Relaxed surfaces of AlGeSe3 (R-3)

Miller indices refer to the conventional cell with roughly a = 6.4 Å, c = 19.8 Å. A slab's termination, or an adsorbate's site, needn't be the most stable one. Unless it was free, the lattice is the bulk crystal's, which may come from another functional.

A (0001) slab (4 Al, 4 Ge and 12 Se atoms), relaxed in r2SCAN+rVV10:
20
Lattice="6.367 0 0 -3.1835 5.5139 0 0 0 23.7829" pbc="T T F"
Se 2.316 0.003 6.953
Se 5.207 2.004 6.953
Se 2.028 3.507 6.953
Ge 0 0 7.439
Al 3.183 1.838 8.582
Al 0 3.676 8.575
Ge 0 0 9.772
Se 1.157 2.015 10.217
Se -2.017 3.505 10.217
Se 0.86 5.508 10.217
Se 2.017 0.171 13.566
Se 5.21 1.661 13.566
Se 2.324 3.682 13.566
Ge 0 3.676 14.011
Al 0 0 15.208
Al 3.183 1.838 15.201
Ge 0 3.676 16.344
Se 4.339 0.169 16.83
Se 1.16 1.672 16.83
Se 4.051 3.673 16.83

A (4-3-14) slab (16 Al, 16 Ge and 48 Se atoms), relaxed in r2SCAN+rVV10:
80
Lattice="9.8815 0 0 -3.3531 16.0535 0 0 0 25.5197" pbc="T T F"
Se -2.457 13.476 5.909
Se 2.794 0.926 6.004
Ge -2.149 15.448 6.711
Se 2.95 4.898 7.121
Se 3.352 13.555 7.086
Se -1.425 7.21 7.426
Ge 2.583 11.328 7.364
Al 2.581 2.61 7.679
Se 0.131 11.429 7.802
Al -0.911 9.288 8.387
Se 0.304 2.673 8.473
Ge -0.024 0.316 8.646
Se 6.857 4.046 8.779
Se 6.794 10.301 8.787
Al 6.988 6.423 9.088
Se 7.582 0.091 9.285
Ge 3.429 5.404 9.352
Al 3.579 13.611 9.472
Se 3.742 1.815 9.71
Se 4.727 7.39 9.717
Se 3.331 11.081 9.655
Ge 4.98 3.817 10.119
Se 1.235 14.122 10.144
Se 0.749 8.881 10.21
Al 0.971 11.456 10.365
Se -2.329 15.917 10.736
Al 1.397 2.435 10.823
Se 1.628 5.017 10.889
Ge 7.276 10.258 11.033
Se 7.824 6.447 11.429
Se -1.236 12.147 11.477
Se 8.835 2.721 11.614
Se 5.007 13.526 11.582
Al 8.535 0.102 11.709
Ge -1.068 8.569 11.659
Al 5.446 7.014 12.302
Se 5.176 4.448 12.441
Ge 1.651 14.749 12.417
Se 5.535 9.639 12.504
Se 6.229 0.7 12.665
Se 1.976 11.115 12.855
Se 2.67 2.175 13.016
Se 3.028 7.367 13.079
Ge 3.201 13.12 13.103
Al 2.759 4.8 13.218
Al -0.33 11.712 13.811
Ge -0.608 3.246 13.86
Se -0.63 9.093 13.906
Se -0.155 14.342 13.938
Se 6.088 15.721 14.042
Se 0.38 5.367 14.091
Ge 0.929 1.557 14.487
Se 6.577 6.797 14.631
Al 6.808 9.379 14.696
Se 7.181 11.951 14.784
Al 7.234 0.358 15.155
Se 7.456 2.933 15.31
Ge 3.225 7.998 15.401
Se 3.616 13.746 15.376
Se 3.477 4.425 15.803
Se 4.463 10 15.81
Se 4.874 0.734 15.865
Al 1.273 14.257 16.048
Ge 4.776 6.411 16.167
Se 0.623 11.723 16.235
Al 1.217 5.392 16.431
Se 1.411 1.513 16.732
Se 1.347 7.769 16.74
Ge -1.652 11.499 16.874
Se 7.901 9.142 17.047
Al 9.116 2.527 17.132
Se 8.074 0.386 17.718
Al 5.624 9.205 17.841
Se -0.251 4.605 18.094
Ge 5.622 0.486 18.156
Se 5.254 6.917 18.399
Se 1.5 14.313 18.434
Ge 7.001 12.42 18.809
Se 5.411 10.889 19.515
Se -2.572 14.392 19.61

A (20-25) slab (16 Al, 16 Ge and 48 Se atoms), relaxed in r2SCAN+rVV10:
80
Lattice="6.367 0 0 -3.1835 16.088 0 0 0 34.9333" pbc="T T F"
Se 1.453 0.029 6.979
Se 4.252 1.499 8.546
Al 0.025 15.369 8.485
Se 1.754 13.658 8.71
Ge 0.171 0.867 8.781
Se 1.453 9.615 9.21
Ge 3.043 15.065 10.113
Se 1.229 2.436 10.242
Se -1.012 14.683 10.605
Al 3.207 8.878 10.718
Se -2.119 11.099 10.764
Se 4.94 7.176 10.945
Ge 0.174 10.491 10.999
Al 3.187 1.116 11.137
Se 4.366 3.372 11.494
Se 1.981 15.924 12.072
Ge -0.141 8.599 12.333
Al 0.007 2.113 12.536
Se 1.234 12.034 12.488
Se 2.163 8.191 12.837
Se 0.879 4.507 13.123
Se 2.003 0.689 13.384
Ge 3.201 4.14 13.412
Al 3.169 10.697 13.393
Se -2.014 12.958 13.748
Se -1.203 9.438 14.304
Ge 3.179 2.224 14.75
Se 4.361 5.654 14.809
Al 0.003 11.705 14.785
Se 5.5 1.819 14.984
Se 0.87 14.094 15.381
Al -0.001 4.202 15.577
Se 1.996 10.277 15.637
Ge 3.191 13.727 15.666
Se 1.162 6.487 16.019
Se 2.023 2.983 16.666
Ge 3.177 11.812 17.003
Se -2.012 15.251 17.048
Al 3.187 5.269 17.108
Se -0.871 11.408 17.235
Se 4.054 7.66 17.698
Al -0.004 13.799 17.826
Se 5.195 3.817 17.885
Ge 0.007 7.256 17.931
Se 1.16 16.085 18.267
Se 2.022 12.581 18.914
Ge -0.008 5.341 19.267
Se 1.188 8.791 19.296
Al 3.184 14.866 19.357
Se 2.313 4.974 19.552
Se 0.867 1.161 19.949
Al 3.18 7.363 20.148
Se -1.177 13.414 20.125
Ge 3.188 0.756 20.183
Se 4.386 9.63 20.629
Se -1.17 6.11 21.185
Se 4.364 2.291 21.549
Al 0.014 8.371 21.54
Ge -0.018 14.928 21.522
Se 2.305 14.561 21.81
Se 1.02 10.877 22.096
Al -0.007 0.867 22.398
Se 1.95 7.034 22.446
Ge 3.325 10.469 22.601
Se 1.203 3.144 22.862
Se -1.183 15.696 23.439
Al 3.18 1.864 23.796
Ge 3.009 8.577 23.934
Se -1.757 11.892 23.988
Se -1.065 7.969 24.17
Al -0.023 10.19 24.215
Se 4.195 4.385 24.328
Se 5.138 0.544 24.691
Ge 0.141 4.003 24.821
Se 1.731 9.453 25.723
Ge -0.171 2.113 26.152
Se 1.429 5.41 26.224
Se 2.115 1.481 26.388
Al 3.158 3.699 26.448
Se 4.914 2.951 27.954

A (3-1-24) slab (12 Al, 12 Ge and 36 Se atoms), relaxed in r2SCAN+rVV10:
60
Lattice="7.5568 0 0 -2.1923 15.9684 0 0 0 25.1571" pbc="T T F"
Se -0.92 12.522 6.687
Ge 1.605 9.503 6.834
Se 2.853 14.913 6.841
Se 5.295 8.769 7.445
Al 1.145 13.336 7.558
Ge -0.496 10.402 7.717
Se 2.646 11.462 7.996
Se 6.466 4.779 8.096
Al -0.95 7.244 8.65
Se 1.415 7.723 8.655
Se 1.167 4 8.807
Se 3.34 2.076 8.885
Ge 3.489 15.277 9.063
Al 5.48 2.96 9.474
Se 7.137 1.154 9.613
Se 0.131 14.179 9.679
Ge 3.727 0.043 10.14
Se -0.339 10.742 10.201
Al 1.839 11.973 10.344
Se 4.036 13.374 10.407
Al 0.953 8.696 10.943
Se 5.993 7.505 10.974
Se 3.206 9.907 10.951
Ge 1.136 4.675 11.096
Se 5.085 3.616 11.76
Se 2.406 6.55 11.773
Ge 6.596 5.436 11.901
Se 4.432 0.277 12.428
Al 6.678 1.525 12.357
Se 1.388 2.74 12.44
Se 1.294 12.86 12.718
Se -1.749 15.323 12.729
Al 3.561 14.075 12.8
Ge 3.643 10.164 13.256
Se 0.276 9.05 13.384
Se 5.154 11.984 13.397
Ge 1.546 10.925 14.061
Se -0.523 5.693 14.206
Al 1.729 6.905 14.214
Se 4.246 8.095 14.183
Se 6.203 2.226 14.75
Al 0.843 3.627 14.814
Se 3.022 4.858 14.956
Ge -1.044 15.557 15.017
Se 2.552 1.421 15.479
Se 3.102 14.446 15.544
Al 4.759 12.64 15.683
Ge 6.75 0.323 16.094
Se -0.658 13.524 16.272
Se 1.516 11.6 16.35
Se 1.268 7.877 16.502
Al 3.632 8.357 16.507
Se 3.773 10.821 17.061
Se 0.037 4.138 17.161
Ge 3.178 5.198 17.44
Al 1.537 2.265 17.599
Se 4.944 6.831 17.712
Se 7.386 0.687 18.316
Ge 1.077 6.097 18.323
Se 3.602 3.078 18.47

A (02-21) slab (10 Al, 10 Ge and 30 Se atoms), relaxed in r2SCAN+rVV10:
50
Lattice="6.367 0 0 -3.1835 13.3322 0 0 0 29.2711" pbc="T T F"
Se 1.787 5.112 6.894
Se -1.703 8.073 7.285
Al 0.054 6.509 7.885
Ge 3.066 5.221 8.877
Se -0.997 4.56 8.967
Ge 3.379 7.513 9.192
Se 1.09 8.116 9.417
Se -1.448 11.329 9.623
Se 4.622 0.951 9.98
Al 3.194 12.727 10.627
Se 1.998 4.463 10.881
Al -0.024 5.974 11.071
Se 4.436 7.596 11.335
Ge -0.16 11.421 11.607
Se 2.153 10.801 11.747
Ge 3.347 0.384 11.89
Se 1.053 0.981 12.183
Se 5.174 4.154 12.442
Al 3.191 5.79 12.797
Se 1.178 7.407 12.855
Se -1.221 10.714 13.632
Al 3.173 12.276 13.84
Se 4.428 0.561 14.021
Se 2.306 3.914 14.411
Ge -0.016 4.368 14.485
Ge 0.016 6.684 14.786
Se 4.061 7.138 14.861
Se 1.939 10.491 15.25
Al 0.011 12.108 15.431
Se 1.221 0.338 15.639
Se 5.189 3.645 16.416
Al 3.175 5.262 16.474
Se 1.193 6.898 16.829
Se -1.053 10.071 17.088
Ge 3.02 10.667 17.381
Se 4.214 0.251 17.524
Ge -3.023 12.963 17.664
Se 1.931 3.455 17.936
Al 0.024 5.078 18.201
Se 4.369 6.589 18.39
Al -0.01 11.657 18.644
Se 1.745 10.101 19.291
Se -1.736 13.055 19.648
Se 5.277 2.936 19.855
Ge 2.988 3.539 20.079
Se 0.997 6.492 20.304
Ge 3.301 5.831 20.394
Al -0.054 4.543 21.386
Se 1.703 2.978 21.986
Se 4.58 5.939 22.377

A (01-12) slab (6 Al, 6 Ge and 18 Se atoms), relaxed in r2SCAN+rVV10:
30
Lattice="6.367 0 0 0 7.5568 0 0 0 28.6513" pbc="T T F"
Se 4.933 1.877 6.941
Al 3.181 2.803 8.356
Se 1.426 4.494 8.373
Se 2.148 0.602 8.657
Ge 6.217 1.235 8.821
Ge 0.154 3.258 9.94
Se 4.217 3.708 10.39
Se 5.157 7.392 10.442
Al 3.181 1.237 11.166
Se 1.99 6.595 11.781
Se 1.225 2.622 11.979
Al 0 0.407 12.706
Se 4.362 1.913 13.359
Se 5.488 5.643 13.535
Ge 3.165 6.045 13.761
Ge 3.202 0.532 14.89
Se 0.879 0.934 15.117
Se 2.005 4.664 15.293
Al 0 6.17 15.945
Se 5.142 3.955 16.673
Se 4.377 7.539 16.87
Al 3.186 5.34 17.485
Se 1.21 6.741 18.209
Se 2.15 2.869 18.262
Ge 6.213 3.319 18.711
Ge 0.15 5.342 19.831
Se 4.219 5.975 19.994
Se 4.941 2.083 20.278
Al 3.186 3.774 20.295
Se 1.434 4.7 21.711

A (10-11) slab (6 Al, 6 Ge and 18 Se atoms), relaxed in r2SCAN+rVV10:
30
Lattice="6.367 0 0 -3.1835 6.8535 0 0 0 29.3039" pbc="T T F"
Se 1.464 0.851 6.9
Se 1.765 4.825 7.74
Al 0.04 6.519 8.078
Se 4.262 1.751 8.836
Ge 0.182 1.093 8.875
Ge 3.047 5.722 9.515
Se -1.007 5.182 9.86
Se 1.239 2.054 10.794
Al 3.161 0.479 11.203
Se 1.984 5.857 11.654
Se 4.358 2.5 12.267
Al 0.003 0.988 12.861
Se -1.195 6.206 13.189
Se 0.878 3.049 14.216
Ge 3.198 2.6 14.326
Ge 3.169 0.357 14.978
Se 2.305 6.762 15.088
Se 4.378 3.605 16.115
Al -0.003 1.969 16.443
Se 2.008 0.458 17.037
Se 1.199 3.954 17.65
Al 3.206 2.478 18.101
Se 5.128 0.904 18.509
Se 4.19 4.629 19.443
Ge 0.136 4.089 19.789
Ge -0.182 1.864 20.429
Se 2.105 1.207 20.468
Al 3.143 3.292 21.226
Se 1.419 4.986 21.564
Se 4.903 2.107 22.404

A (01-15) slab (8 Al, 8 Ge and 24 Se atoms), relaxed in r2SCAN+rVV10:
40
Lattice="6.367 0 0 3.1835 11.3158 0 0 0 28.5637" pbc="T T F"
Se 1.718 1.075 7.017
Se 8.474 10.486 8
Ge 6.186 10.998 8.433
Al 6.33 1.283 8.684
Se 5.133 9.036 9.297
Se 4.589 2.817 9.438
Se 8.362 7.731 10.17
Ge 3.312 1.026 10.313
Al 3.174 9.984 10.571
Se 1.004 1.226 10.913
Se 5.493 6.144 11.328
Al 6.353 8.583 11.576
Ge 3.174 6.393 11.734
Se 7.571 10.889 11.877
Se 2.023 4.487 12.527
Se 4.35 9.657 12.839
Se 5.193 3.287 13.392
Ge 3.188 7.752 13.632
Al 6.362 5.594 13.727
Se 7.231 8.037 13.982
Se 2.32 1.643 14.582
Al 3.189 4.086 14.837
Ge 6.363 1.928 14.932
Se 4.357 6.393 15.172
Se 5.2 0.023 15.725
Se 7.528 5.193 16.037
Se 5.163 10.107 16.686
Ge 6.377 3.287 16.83
Al 3.197 1.097 16.987
Se 4.058 3.536 17.235
Se 8.546 8.454 17.651
Al 3.193 11.012 17.992
Ge 6.238 8.654 18.25
Se 1.189 1.949 18.394
Se 4.962 6.863 19.126
Se 4.418 0.644 19.267
Al 3.221 8.397 19.879
Ge 6.548 9.997 20.13
Se 4.26 10.509 20.563
Se 7.832 8.605 21.547
